Crystal record: Na4BN2Cl (P4/mmm)

This crystal was built from Ag4BN2Cl (P4/mmm; itself a randomly generated crystal) by replacing Ag by Na.

VASP relaxed the cell in PBEsol, with PBE PAW potentials (B, N, Na_pv, Cl), a 520 eV cutoff, Gaussian smearing of 0.02 eV. That geometry also served for the hybrid HSE06@PBE (GPAW) and revTPSS (VASP).

Computing times, on virtual CPUs of a shared server
Method | k-points | One run
PBEsol (VASP) | 6×6×4 | not given
revTPSS (VASP) | 6×6×4 | not given
HSE06@PBE (GPAW) | 3×3×2 | 2.1 min on 2 CPUs
One run is the wall time to compute the 8-atom cell from scratch, at fixed geometry with those k-points, plus any analysis of its bands, orbitals and charges, which differs between methods.

An atom moved by 1.0 Å as the cell relaxed, so its bonds may not be those that it was built with. The cell's proportions changed by 29% as it relaxed.

The crystal is tetragonal (P4/mmm). Its primitive cell in JSON:
{"lattice_angstrom": [[4.7924, 0.0, 0.0], [0.0, 4.7924, 0.0], [0.0, 0.0, 8.9977]], "species": ["B", "N", "N", "Cl", "Na", "Na", "Na", "Na"], "fractional": [[0.5, 0.5, 0.5], [0.5, 0.5, 0.3488], [0.5, 0.5, 0.6512], [0.0, 0.0, 0.5], [0.0, 0.5, 0.3307], [0.5, 0.0, 0.6693], [0.0, 0.5, 0.6693], [0.5, 0.0, 0.3307]]}

Band gap (eV): PBEsol gives 1.14, HSE06@PBE gives 2.04, revTPSS gives 1.28
Formation energy (eV/atom): PBEsol gives −0.700
Volume per atom (Å³): PBEsol gives 25.83
Harmonic-mean electron mass (m_e): PBEsol gives 0.652

In PBEsol the gap is nearly direct; the valence edge is mainly N p; the conduction edge is mainly Na s and N s. Local-orbital optB88-vdW in the program CP2K has no result, as its relaxation didn't settle in 14 steps. The machine-learned potential MACE-MPA-0 has no result, as it relaxes the crystal to another structure.

At 0 K, PBEsol finds almost no stiffness against one strain.